Relaxed point defects in HfO2 (Pca21)

Each is one defect in a periodic cell, named by the atoms that it adds and removes. Nearby atoms may have rearranged, and its site needn't be the most stable one. Unless it was free, the lattice is the bulk crystal's, which may come from another functional.

Br in place of one O atom (BrHf32O63, charge +1), loosely relaxed in r2SCAN:
96
Lattice="10.4936 0 0 5.2468 -10.0611 0 5.2468 0 -10.1195" pbc="T T T"
Hf 13.275 -6.238 -10.115
Hf 18.501 -6.209 -10.102
O 19.774 -9.902 -8.952
O 17.086 -5.209 -8.86
O 9.164 -4.67 -8.873
O 6.702 -0.173 -8.923
O 11.933 -0.192 -8.864
O 14.612 -9.919 -8.85
O 11.843 -5.226 -8.838
O 14.488 -4.859 -8.849
O 16.445 -7.891 -8.315
O 13.82 -7.26 -8.315
O 11.187 -2.904 -8.303
O 5.915 -2.829 -8.338
O 13.815 -2.167 -8.312
O 8.501 -7.055 -8.238
O 8.555 -2.101 -8.229
Br 11.008 -7.969 -8.059
Hf 13.207 -9.038 -7.552
Hf 18.184 -8.851 -7.601
Hf 15.564 -6.199 -7.58
Hf 12.966 -3.852 -7.578
Hf 7.589 -3.782 -7.601
Hf 10.4 -1.219 -7.564
Hf 5.085 -1.139 -7.607
Hf 10.146 -5.771 -7.479
O 9.127 -9.828 -6.367
O 6.547 -0.223 -6.356
O 11.762 -0.165 -6.351
O 14.443 -9.918 -6.284
O 6.426 -5.197 -6.323
O 11.677 -5.146 -6.287
O 14.306 -4.857 -6.314
O 8.999 -4.696 -6.256
O 7.182 -7.882 -5.769
O 15.057 -7.219 -5.784
O 7.131 -2.848 -5.765
O 12.42 -2.821 -5.784
O 4.552 -2.157 -5.811
O 12.507 -7.949 -5.686
O 9.796 -7.068 -5.672
O 9.828 -2.155 -5.728
Hf 10.7 -8.84 -5.093
Hf 13.326 -1.149 -5.085
Hf 15.951 -8.893 -5.041
Hf 8.024 -6.204 -5.015
Hf 13.301 -6.22 -5.027
Hf 5.4 -3.847 -5.039
Hf 10.694 -3.807 -4.964
Hf 8.041 -1.197 -5.049
O 9.302 -9.855 -3.821
O 14.523 -9.877 -3.812
O 6.653 -5.221 -3.78
O 11.938 -5.217 -3.773
O 14.547 -4.856 -3.777
O 9.293 -4.839 -3.761
O 6.648 -0.194 -3.816
O 11.922 -0.197 -3.834
O 3.346 -2.179 -3.27
O 8.577 -2.205 -3.266
O 5.952 -7.926 -3.216
O 11.194 -7.893 -3.25
O 8.553 -7.192 -3.215
O 13.836 -7.208 -3.236
O 5.958 -2.864 -3.234
O 11.234 -2.876 -3.203
Hf 12.931 -8.893 -2.569
Hf 10.307 -1.206 -2.584
Hf 7.734 -8.911 -2.547
Hf 5.077 -6.228 -2.51
Hf 10.321 -6.21 -2.523
Hf 7.7 -3.882 -2.52
Hf 12.986 -3.868 -2.504
Hf 5.08 -1.169 -2.548
O 1.244 -0.281 -1.355
O 9.09 -9.884 -1.264
O 14.319 -9.917 -1.341
O 6.466 -5.252 -1.257
O 11.7 -5.231 -1.264
O 3.849 -4.883 -1.251
O 6.466 -0.201 -1.281
O 9.072 -4.862 -1.248
O 7.134 -7.934 -0.72
O 12.413 -7.9 -0.723
O 4.515 -7.253 -0.716
O 9.772 -7.22 -0.718
O 1.938 -2.9 -0.678
O 7.162 -2.886 -0.711
O 4.546 -2.19 -0.732
O 9.786 -2.18 -0.748
Hf 5.374 -9.031 -0.245
Hf 10.687 -8.899 -0.014
Hf 5.429 -3.865 -0.034
Hf 10.636 -3.878 -0.018
Hf 2.815 -1.211 -0.002
Hf 8.033 -1.193 -0.01

Br in place of one O atom (BrHf32O63, charge -1), loosely relaxed in r2SCAN:
96
Lattice="10.4936 0 0 5.2468 -10.0611 0 5.2468 0 -10.1195" pbc="T T T"
Hf 15.932 -8.889 -10.08
Hf 18.511 -6.189 -10.102
Hf 8.076 -1.207 -10.109
Hf 13.173 -1.304 -9.979
O 17.283 -10.053 -8.882
O 19.827 -9.93 -8.915
O 17.085 -5.195 -8.865
O 11.818 -5.133 -8.865
O 14.475 -4.876 -8.882
O 9.18 -4.614 -8.909
O 6.736 -0.169 -8.902
O 14.648 -9.972 -8.824
O 11.488 -2.494 -8.79
O 16.433 -7.836 -8.281
O 13.814 -7.271 -8.325
O 5.946 -2.824 -8.332
O 8.498 -7.012 -8.248
O 13.873 -2.181 -8.221
O 8.595 -2.14 -8.21
Br 11.023 -7.895 -8.057
Hf 13.224 -9.057 -7.552
Hf 18.212 -8.788 -7.59
Hf 15.533 -6.162 -7.586
Hf 7.594 -3.812 -7.597
Hf 5.099 -1.144 -7.584
Hf 10.224 -5.647 -7.465
Hf 12.794 -3.82 -7.511
Hf 10.402 -1.416 -7.442
O 9.141 -9.797 -6.351
O 11.767 -0.186 -6.357
O 14.45 -9.931 -6.266
O 6.42 -5.204 -6.339
O 14.323 -4.817 -6.327
O 6.556 -0.221 -6.348
O 11.829 -5.368 -6.209
O 8.948 -4.745 -6.22
O 15.056 -7.219 -5.781
O 7.126 -2.846 -5.773
O 12.421 -2.791 -5.752
O 4.564 -2.115 -5.765
O 7.17 -7.901 -5.741
O 12.538 -8.004 -5.645
O 9.8 -7.081 -5.617
O 9.787 -2.117 -5.599
Hf 10.713 -8.82 -5.077
Hf 10.705 -3.854 -5.078
Hf 5.376 -3.849 -5.068
Hf 13.329 -1.105 -5.077
Hf 15.935 -8.921 -5.046
Hf 8.019 -6.227 -5.01
Hf 13.319 -6.232 -5.024
Hf 8.015 -1.181 -5.021
O 14.509 -9.87 -3.777
O 9.287 -9.838 -3.804
O 6.616 -5.241 -3.81
O 11.925 -5.213 -3.753
O 14.527 -4.856 -3.789
O 9.283 -4.843 -3.783
O 6.631 -0.194 -3.782
O 11.91 -0.184 -3.826
O 5.927 -2.869 -3.279
O 3.32 -2.162 -3.278
O 8.541 -2.192 -3.252
O 5.935 -7.925 -3.217
O 11.181 -7.893 -3.227
O 8.53 -7.181 -3.178
O 13.819 -7.218 -3.199
O 11.211 -2.863 -3.212
Hf 7.699 -3.901 -2.59
Hf 5.068 -1.171 -2.553
Hf 7.706 -8.902 -2.524
Hf 12.916 -8.903 -2.512
Hf 5.051 -6.235 -2.52
Hf 10.321 -6.193 -2.531
Hf 12.945 -3.84 -2.513
Hf 10.261 -1.236 -2.55
O 14.269 -9.932 -1.286
O 6.467 -5.273 -1.281
O 11.683 -5.214 -1.256
O 3.839 -4.884 -1.28
O 9.063 -4.86 -1.275
O 1.208 -0.279 -1.337
O 9.051 -9.88 -1.245
O 6.397 -0.192 -1.25
O 7.167 -2.884 -0.9
O 4.495 -2.211 -0.808
O 7.118 -7.935 -0.709
O 12.394 -7.863 -0.718
O 4.507 -7.257 -0.715
O 9.762 -7.208 -0.709
O 1.918 -2.884 -0.677
O 9.753 -2.188 -0.704
Hf 5.337 -9.045 -0.215
Hf 5.459 -3.837 -0.11
Hf 8.037 -6.231 -0.007
Hf 10.616 -3.876 -0.007

Br in place of one O atom (BrHf32O63, charge -3), loosely relaxed in r2SCAN:
96
Lattice="10.4936 0 0 5.2468 -10.0611 0 5.2468 0 -10.1195" pbc="T T T"
Hf 15.905 -8.908 -10.111
Hf 13.292 -6.199 -10.114
Hf 18.502 -6.184 -10.095
Hf 8.091 -1.224 -10.097
Hf 13.177 -1.327 -9.987
O 19.789 -9.959 -8.933
O 14.468 -4.875 -8.87
O 9.171 -4.635 -8.881
O 6.744 -0.185 -8.861
O 11.987 -0.041 -8.912
O 14.629 -9.986 -8.831
O 11.798 -5.153 -8.843
O 17.076 -5.214 -8.839
O 11.454 -2.543 -8.773
O 16.414 -7.859 -8.327
O 13.785 -7.271 -8.332
O 8.486 -7.028 -8.272
O 5.933 -2.84 -8.312
O 8.582 -2.173 -8.177
O 13.845 -2.201 -8.203
Br 10.989 -7.912 -8.077
Hf 18.237 -8.827 -7.685
Hf 15.527 -6.182 -7.6
Hf 7.578 -3.842 -7.55
Hf 5.087 -1.145 -7.599
Hf 13.197 -9.049 -7.549
Hf 12.761 -3.839 -7.487
Hf 10.173 -5.679 -7.402
Hf 10.377 -1.45 -7.449
O 9.129 -9.819 -6.378
O 11.774 -0.231 -6.381
O 14.439 -9.961 -6.299
O 6.344 -5.208 -6.317
O 14.283 -4.837 -6.316
O 6.534 -0.224 -6.337
O 11.797 -5.391 -6.175
O 8.876 -4.814 -6.168
O 17.677 -7.928 -5.932
O 15.004 -7.269 -5.872
O 7.117 -2.833 -5.769
O 4.548 -2.128 -5.768
O 12.411 -2.814 -5.727
O 12.524 -8.01 -5.646
O 9.76 -7.114 -5.573
O 9.781 -2.132 -5.593
Hf 15.966 -8.917 -5.152
Hf 10.694 -8.837 -5.072
Hf 13.334 -1.113 -5.08
Hf 13.33 -6.239 -5.016
Hf 5.373 -3.856 -5.02
Hf 10.688 -3.865 -5.034
Hf 8.016 -1.177 -5.023
Hf 7.915 -6.372 -4.873
O 9.282 -9.875 -3.849
O 14.503 -9.817 -3.824
O 6.704 -5.08 -3.82
O 14.57 -4.92 -3.776
O 6.636 -0.194 -3.785
O 11.852 -0.165 -3.833
O 6.204 -7.578 -3.709
O 11.956 -5.219 -3.732
O 9.324 -4.871 -3.749
O 5.936 -2.814 -3.262
O 3.316 -2.185 -3.29
O 8.574 -2.154 -3.254
O 11.205 -7.905 -3.222
O 13.857 -7.262 -3.201
O 11.218 -2.844 -3.183
O 8.572 -7.211 -3.088
Hf 7.748 -3.853 -2.585
Hf 5.041 -1.14 -2.558
Hf 12.933 -8.939 -2.513
Hf 10.331 -6.219 -2.511
Hf 12.95 -3.846 -2.494
Hf 10.304 -1.116 -2.545
Hf 7.499 -8.886 -2.446
Hf 5.073 -6.398 -2.441
O 14.212 -10.023 -1.269
O 9.056 -9.86 -1.256
O 6.486 -5.305 -1.279
O 3.86 -4.892 -1.275
O 9.081 -4.848 -1.26
O 6.39 -0.208 -1.268
O 11.693 -5.238 -1.244
O 1.336 -0.479 -1.228
O 7.164 -2.915 -0.873
O 4.499 -2.222 -0.808
O 7.134 -7.915 -0.657
O 12.401 -7.885 -0.721
O 9.78 -7.183 -0.666
O 9.764 -2.21 -0.678
O 4.476 -7.226 -0.645
O 1.962 -2.967 -0.623
Hf 5.378 -9.051 -0.289
Hf 5.445 -3.878 -0.117
Hf 10.63 -3.873 -0.001

Br in place of one O atom (BrHf32O63, charge -2, atomic moments summing to 0.8 μB), loosely relaxed in r2SCAN:
96
Lattice="10.4936 0 0 5.2468 -10.0611 0 5.2468 0 -10.1195" pbc="T T T"
Hf 15.933 -8.893 -10.076
Hf 13.273 -6.23 -10.118
Hf 18.539 -6.194 -10.081
Hf 8.087 -1.219 -10.092
Hf 13.173 -1.313 -9.978
O 17.3 -10.039 -8.901
O 19.838 -9.934 -8.915
O 17.073 -5.21 -8.868
O 11.843 -5.11 -8.88
O 14.477 -4.873 -8.879
O 9.138 -4.53 -8.912
O 6.732 -0.165 -8.904
O 14.651 -9.967 -8.824
O 11.498 -2.483 -8.792
O 16.422 -7.845 -8.275
O 13.816 -7.266 -8.32
O 5.945 -2.828 -8.333
O 8.476 -7.012 -8.238
O 13.882 -2.178 -8.223
O 8.577 -2.107 -8.179
Br 11.03 -7.865 -8.086
Hf 13.213 -9.056 -7.551
Hf 18.215 -8.788 -7.588
Hf 15.539 -6.159 -7.592
Hf 7.612 -3.834 -7.586
Hf 5.108 -1.146 -7.589
Hf 12.792 -3.821 -7.516
Hf 10.215 -5.614 -7.445
Hf 10.398 -1.446 -7.419
O 9.146 -9.787 -6.35
O 11.767 -0.172 -6.366
O 14.449 -9.928 -6.266
O 6.421 -5.211 -6.336
O 14.353 -4.795 -6.327
O 6.552 -0.214 -6.348
O 11.902 -5.364 -6.244
O 8.9 -4.683 -6.166
O 15.061 -7.216 -5.78
O 7.1 -2.825 -5.759
O 12.408 -2.766 -5.772
O 4.557 -2.109 -5.763
O 12.539 -8.001 -5.654
O 7.171 -7.896 -5.738
O 9.803 -7.063 -5.62
O 9.796 -2.11 -5.576
Hf 15.937 -8.923 -5.051
Hf 10.713 -8.812 -5.082
Hf 10.693 -3.903 -5.131
Hf 5.379 -3.841 -5.071
Hf 13.324 -1.103 -5.084
Hf 8.021 -6.218 -5.008
Hf 13.328 -6.222 -5.04
Hf 8.019 -1.181 -5.022
O 14.514 -9.871 -3.773
O 9.288 -9.839 -3.803
O 6.612 -5.239 -3.81
O 11.918 -5.232 -3.764
O 9.284 -4.857 -3.762
O 14.521 -4.856 -3.791
O 6.633 -0.192 -3.785
O 11.908 -0.191 -3.829
O 5.92 -2.875 -3.267
O 3.313 -2.167 -3.281
O 5.938 -7.929 -3.223
O 11.178 -7.899 -3.225
O 8.531 -7.191 -3.178
O 13.818 -7.225 -3.212
O 11.206 -2.886 -3.214
O 8.533 -2.195 -3.248
Hf 7.699 -3.907 -2.585
Hf 10.264 -1.252 -2.557
Hf 7.706 -8.911 -2.526
Hf 12.919 -8.905 -2.506
Hf 5.046 -6.241 -2.527
Hf 10.323 -6.2 -2.522
Hf 12.936 -3.85 -2.517
Hf 5.063 -1.175 -2.549
O 14.262 -9.95 -1.286
O 6.465 -5.288 -1.285
O 11.685 -5.209 -1.261
O 3.847 -4.895 -1.282
O 9.059 -4.866 -1.265
O 1.207 -0.29 -1.34
O 6.392 -0.193 -1.256
O 9.048 -9.888 -1.244
O 7.167 -2.892 -0.898
O 4.498 -2.214 -0.803
O 7.123 -7.943 -0.714
O 12.392 -7.855 -0.722
O 4.502 -7.288 -0.743
O 9.761 -7.21 -0.703
O 1.924 -2.885 -0.681
O 9.757 -2.197 -0.707
Hf 5.34 -9.06 -0.212
Hf 5.454 -3.859 -0.095
Hf 10.627 -3.88 -0.001

Br in place of one O atom (BrHf32O63, atomic moments summing to 0.7 μB), loosely relaxed in r2SCAN:
96
Lattice="10.4936 0 0 5.2468 -10.0611 0 5.2468 0 -10.1195" pbc="T T T"
Hf 13.271 -6.224 -10.109
Hf 18.509 -6.195 -10.087
Hf 13.259 -1.207 -10.098
O 19.786 -9.905 -8.942
O 17.088 -5.192 -8.853
O 14.482 -4.861 -8.851
O 9.176 -4.637 -8.87
O 6.703 -0.163 -8.921
O 11.955 -0.124 -8.862
O 14.614 -9.911 -8.845
O 11.842 -5.182 -8.838
O 11.255 -2.741 -8.484
O 16.432 -7.869 -8.302
O 13.807 -7.251 -8.302
O 5.925 -2.823 -8.329
O 13.826 -2.18 -8.306
O 8.485 -7.033 -8.236
O 8.556 -2.095 -8.235
Br 10.994 -7.927 -8.05
Hf 18.192 -8.815 -7.595
Hf 15.555 -6.177 -7.576
Hf 7.604 -3.782 -7.592
Hf 10.397 -1.208 -7.563
Hf 5.077 -1.142 -7.6
Hf 13.195 -9.029 -7.545
Hf 12.896 -3.85 -7.55
Hf 10.2 -5.712 -7.438
O 9.121 -9.823 -6.362
O 6.543 -0.229 -6.359
O 14.442 -9.902 -6.278
O 6.426 -5.2 -6.322
O 14.331 -4.832 -6.315
O 11.758 -0.162 -6.348
O 11.799 -5.322 -6.2
O 8.961 -4.728 -6.209
O 7.176 -7.889 -5.756
O 15.059 -7.213 -5.778
O 7.122 -2.844 -5.763
O 12.405 -2.819 -5.805
O 4.545 -2.145 -5.8
O 12.525 -7.99 -5.651
O 9.809 -2.15 -5.748
O 9.794 -7.082 -5.626
Hf 10.705 -8.836 -5.082
Hf 8.044 -1.195 -5.053
Hf 13.316 -1.143 -5.086
Hf 15.942 -8.894 -5.036
Hf 8.017 -6.215 -5.001
Hf 13.311 -6.225 -5.021
Hf 5.39 -3.85 -5.05
Hf 10.695 -3.85 -5.037
O 9.29 -9.851 -3.818
O 14.522 -9.879 -3.801
O 6.634 -5.225 -3.782
O 14.535 -4.854 -3.776
O 9.286 -4.838 -3.756
O 6.643 -0.2 -3.808
O 11.918 -0.188 -3.832
O 11.928 -5.224 -3.737
O 3.335 -2.176 -3.282
O 8.571 -2.202 -3.274
O 5.946 -7.921 -3.21
O 11.183 -7.901 -3.226
O 8.542 -7.185 -3.183
O 13.833 -7.215 -3.207
O 5.946 -2.864 -3.245
O 11.232 -2.86 -3.241
Hf 12.922 -8.895 -2.555
Hf 5.073 -1.169 -2.553
Hf 10.3 -1.222 -2.582
Hf 7.725 -8.905 -2.537
Hf 5.065 -6.224 -2.503
Hf 10.322 -6.197 -2.519
Hf 7.699 -3.882 -2.539
Hf 12.961 -3.857 -2.507
O 1.23 -0.271 -1.351
O 9.079 -9.873 -1.258
O 14.303 -9.917 -1.322
O 6.466 -5.253 -1.257
O 3.838 -4.877 -1.256
O 6.447 -0.194 -1.27
O 11.686 -5.217 -1.244
O 9.065 -4.853 -1.247
O 7.166 -2.87 -0.775
O 4.52 -2.187 -0.768
O 7.13 -7.93 -0.709
O 12.41 -7.883 -0.714
O 4.515 -7.246 -0.705
O 9.768 -7.203 -0.701
O 1.92 -2.882 -0.687
O 9.78 -2.177 -0.744
Hf 5.365 -9.026 -0.227
Hf 5.432 -3.841 -0.051
Hf 10.688 -8.878 -0.004
Hf 10.623 -3.872 -0.002
Hf 2.809 -1.204 0

Br in place of one O atom (BrHf32O63, charge +1), loosely relaxed in HSE06:
96
Lattice="10.4936 0 0 5.2468 -10.0611 0 5.2468 0 -10.1195" pbc="T T T"
Hf 13.278 -6.242 -10.111
Hf 18.506 -6.211 -10.098
Hf 8.065 -1.214 -10.115
O 19.781 -9.906 -8.95
O 17.089 -5.205 -8.859
O 9.167 -4.677 -8.868
O 6.709 -0.166 -8.919
O 11.937 -0.184 -8.862
O 14.614 -9.922 -8.843
O 11.846 -5.222 -8.837
O 14.488 -4.864 -8.848
O 16.447 -7.886 -8.32
O 13.821 -7.267 -8.32
O 11.191 -2.895 -8.312
O 5.919 -2.822 -8.344
O 13.819 -2.173 -8.317
O 8.508 -7.061 -8.245
O 8.56 -2.109 -8.237
Br 11.004 -7.972 -8.06
Hf 18.18 -8.846 -7.594
Hf 15.557 -6.201 -7.576
Hf 12.958 -3.85 -7.575
Hf 7.583 -3.78 -7.597
Hf 10.397 -1.222 -7.558
Hf 5.082 -1.138 -7.601
Hf 13.206 -9.039 -7.547
Hf 10.145 -5.778 -7.473
O 9.125 -9.831 -6.364
O 6.548 -0.219 -6.354
O 14.442 -9.923 -6.281
O 6.419 -5.192 -6.322
O 11.67 -5.137 -6.288
O 14.3 -4.862 -6.313
O 8.991 -4.703 -6.254
O 11.761 -0.16 -6.349
O 7.177 -7.877 -5.775
O 15.051 -7.227 -5.792
O 7.126 -2.841 -5.773
O 12.417 -2.814 -5.791
O 4.548 -2.162 -5.817
O 12.501 -7.942 -5.696
O 9.792 -7.075 -5.68
O 9.823 -2.162 -5.735
Hf 10.707 -8.838 -5.089
Hf 13.331 -1.151 -5.08
Hf 15.954 -8.892 -5.036
Hf 8.028 -6.207 -5.01
Hf 13.306 -6.223 -5.023
Hf 5.404 -3.846 -5.035
Hf 10.698 -3.805 -4.963
Hf 8.045 -1.199 -5.044
O 9.305 -9.859 -3.818
O 14.526 -9.883 -3.808
O 6.656 -5.215 -3.779
O 11.941 -5.211 -3.773
O 14.55 -4.862 -3.775
O 9.296 -4.842 -3.761
O 6.653 -0.188 -3.814
O 11.927 -0.191 -3.833
O 11.198 -7.887 -3.256
O 3.35 -2.184 -3.276
O 8.583 -2.211 -3.273
O 5.957 -7.92 -3.225
O 8.556 -7.198 -3.221
O 13.84 -7.214 -3.244
O 5.964 -2.857 -3.242
O 11.241 -2.869 -3.212
Hf 12.925 -8.888 -2.563
Hf 10.303 -1.209 -2.58
Hf 7.73 -8.909 -2.541
Hf 5.073 -6.231 -2.505
Hf 10.316 -6.212 -2.518
Hf 7.695 -3.879 -2.516
Hf 12.983 -3.866 -2.499
Hf 5.076 -1.17 -2.543
O 1.238 -0.275 -1.353
O 9.086 -9.89 -1.26
O 14.318 -9.918 -1.337
O 6.464 -5.247 -1.256
O 11.697 -5.227 -1.263
O 6.464 -0.195 -1.279
O 3.848 -4.887 -1.249
O 9.07 -4.868 -1.247
O 9.781 -2.186 -0.756
O 7.13 -7.931 -0.727
O 12.408 -7.894 -0.728
O 4.51 -7.259 -0.725
O 9.768 -7.225 -0.724
O 1.933 -2.894 -0.686
O 7.158 -2.88 -0.719
O 4.544 -2.195 -0.738
Hf 5.375 -9.03 -0.241
Hf 10.691 -8.895 -0.009
Hf 5.436 -3.864 -0.029
Hf 10.639 -3.877 -0.014
Hf 8.039 -1.195 -0.003

Br in place of one O atom (BrHf32O63, atomic moments summing to 0.7 μB), loosely relaxed in HSE06:
96
Lattice="10.4936 0 0 5.2468 -10.0611 0 5.2468 0 -10.1195" pbc="T T T"
Hf 15.939 -8.875 -10.118
Hf 13.275 -6.229 -10.107
Hf 18.514 -6.197 -10.083
Hf 15.875 -3.871 -10.118
Hf 8.06 -1.206 -10.114
Hf 13.261 -1.211 -10.091
O 19.794 -9.912 -8.937
O 17.094 -5.188 -8.85
O 14.485 -4.87 -8.853
O 9.181 -4.642 -8.866
O 6.71 -0.153 -8.917
O 11.96 -0.115 -8.861
O 14.617 -9.914 -8.838
O 11.844 -5.179 -8.833
O 11.265 -2.73 -8.492
O 16.435 -7.864 -8.307
O 13.805 -7.258 -8.309
O 5.932 -2.818 -8.336
O 13.832 -2.185 -8.311
O 8.493 -7.043 -8.246
O 8.56 -2.101 -8.242
Br 10.991 -7.939 -8.051
Hf 18.188 -8.812 -7.588
Hf 15.549 -6.179 -7.573
Hf 7.602 -3.782 -7.588
Hf 10.394 -1.214 -7.556
Hf 5.075 -1.143 -7.595
Hf 13.193 -9.03 -7.538
Hf 12.89 -3.847 -7.546
Hf 10.198 -5.714 -7.432
O 9.119 -9.827 -6.359
O 6.543 -0.225 -6.357
O 14.439 -9.907 -6.275
O 6.421 -5.195 -6.322
O 14.328 -4.835 -6.315
O 11.756 -0.159 -6.345
O 11.795 -5.315 -6.198
O 8.958 -4.731 -6.204
O 7.171 -7.882 -5.763
O 15.053 -7.218 -5.786
O 7.118 -2.838 -5.772
O 12.4 -2.812 -5.81
O 9.803 -2.155 -5.754
O 4.54 -2.15 -5.806
O 12.521 -7.985 -5.662
O 9.794 -7.087 -5.635
Hf 10.711 -8.834 -5.08
Hf 13.321 -1.143 -5.08
Hf 15.946 -8.893 -5.033
Hf 8.024 -6.217 -4.996
Hf 13.314 -6.225 -5.021
Hf 5.394 -3.849 -5.046
Hf 10.698 -3.847 -5.032
Hf 8.047 -1.197 -5.048
O 9.294 -9.856 -3.815
O 14.526 -9.885 -3.799
O 6.638 -5.22 -3.781
O 14.537 -4.86 -3.774
O 9.29 -4.842 -3.753
O 6.648 -0.194 -3.805
O 11.924 -0.181 -3.83
O 11.93 -5.217 -3.737
O 5.95 -2.857 -3.253
O 3.339 -2.18 -3.289
O 8.574 -2.207 -3.28
O 5.95 -7.913 -3.22
O 11.186 -7.894 -3.234
O 8.546 -7.189 -3.19
O 13.836 -7.221 -3.216
O 11.237 -2.852 -3.249
Hf 10.294 -1.224 -2.576
Hf 7.719 -8.902 -2.532
Hf 12.917 -8.892 -2.549
Hf 5.06 -6.225 -2.499
Hf 10.318 -6.198 -2.515
Hf 7.693 -3.88 -2.536
Hf 12.957 -3.855 -2.502
Hf 5.069 -1.17 -2.548
O 9.074 -9.879 -1.255
O 14.298 -9.921 -1.317
O 6.462 -5.247 -1.252
O 3.836 -4.881 -1.253
O 1.225 -0.267 -1.35
O 6.443 -0.187 -1.268
O 11.683 -5.212 -1.243
O 9.061 -4.858 -1.246
O 7.161 -2.865 -0.783
O 4.517 -2.192 -0.773
O 9.775 -2.183 -0.75
O 7.124 -7.928 -0.715
O 12.405 -7.876 -0.721
O 4.511 -7.253 -0.714
O 9.764 -7.208 -0.707
O 1.916 -2.875 -0.694
Hf 5.364 -9.029 -0.226
Hf 5.438 -3.837 -0.043

Br in place of one O atom (BrHf32O63, charge -1), loosely relaxed in HSE06:
96
Lattice="10.4936 0 0 5.2468 -10.0611 0 5.2468 0 -10.1195" pbc="T T T"
Hf 15.939 -8.886 -10.075
Hf 18.517 -6.191 -10.099
Hf 8.08 -1.207 -10.103
Hf 13.18 -1.306 -9.972
O 17.302 -10.037 -8.895
O 19.84 -9.94 -8.912
O 17.092 -5.193 -8.863
O 11.823 -5.131 -8.858
O 14.483 -4.887 -8.885
O 9.181 -4.62 -8.906
O 6.745 -0.158 -8.899
O 14.655 -9.977 -8.817
O 11.497 -2.483 -8.781
O 16.437 -7.83 -8.287
O 13.813 -7.279 -8.331
O 8.507 -7.021 -8.259
O 5.95 -2.819 -8.339
O 13.878 -2.191 -8.226
O 8.595 -2.145 -8.216
Br 11.02 -7.904 -8.054
Hf 18.21 -8.782 -7.584
Hf 15.529 -6.166 -7.583
Hf 7.59 -3.811 -7.592
Hf 5.097 -1.146 -7.579
Hf 13.223 -9.058 -7.545
Hf 10.225 -5.642 -7.46
Hf 12.787 -3.816 -7.504
Hf 10.392 -1.432 -7.431
O 11.764 -0.184 -6.359
O 14.446 -9.943 -6.265
O 9.139 -9.801 -6.349
O 6.415 -5.199 -6.337
O 14.318 -4.821 -6.327
O 6.555 -0.218 -6.346
O 11.825 -5.359 -6.207
O 8.942 -4.749 -6.215
O 15.049 -7.226 -5.791
O 7.121 -2.84 -5.781
O 12.415 -2.784 -5.754
O 4.559 -2.119 -5.771
O 12.535 -7.998 -5.656
O 7.164 -7.896 -5.748
O 9.798 -7.086 -5.629
O 9.779 -2.127 -5.6
Hf 10.718 -8.817 -5.078
Hf 10.709 -3.854 -5.073
Hf 5.379 -3.848 -5.064
Hf 13.333 -1.105 -5.072
Hf 15.939 -8.922 -5.045
Hf 8.025 -6.231 -5.004
Hf 13.322 -6.232 -5.023
Hf 8.015 -1.183 -5.015
O 14.511 -9.876 -3.777
O 9.29 -9.841 -3.802
O 6.62 -5.236 -3.808
O 11.928 -5.206 -3.752
O 14.531 -4.862 -3.788
O 9.285 -4.848 -3.78
O 6.633 -0.188 -3.783
O 11.916 -0.178 -3.826
O 5.93 -2.862 -3.285
O 3.323 -2.165 -3.284
O 8.54 -2.198 -3.255
O 5.937 -7.92 -3.228
O 11.184 -7.885 -3.239
O 8.534 -7.187 -3.186
O 13.822 -7.224 -3.208
O 11.213 -2.856 -3.219
Hf 7.692 -3.899 -2.584
Hf 7.699 -8.9 -2.52
Hf 12.909 -8.9 -2.509
Hf 5.047 -6.237 -2.514
Hf 10.317 -6.195 -2.526
Hf 12.942 -3.836 -2.509
Hf 5.063 -1.171 -2.548
Hf 10.253 -1.238 -2.545
O 14.264 -9.934 -1.285
O 6.462 -5.264 -1.275
O 11.68 -5.207 -1.255
O 3.837 -4.885 -1.276
O 9.058 -4.865 -1.274
O 1.201 -0.273 -1.337
O 6.393 -0.184 -1.253
O 9.045 -9.886 -1.243
O 7.162 -2.879 -0.899
O 4.495 -2.214 -0.807
O 7.112 -7.932 -0.717
O 12.389 -7.852 -0.73
O 4.502 -7.264 -0.723
O 9.758 -7.213 -0.716
O 1.916 -2.875 -0.685
O 9.75 -2.195 -0.712
Hf 5.335 -9.046 -0.212
Hf 5.466 -3.83 -0.095
Hf 8.042 -6.235 -0.006
Hf 10.623 -3.874 -0.004
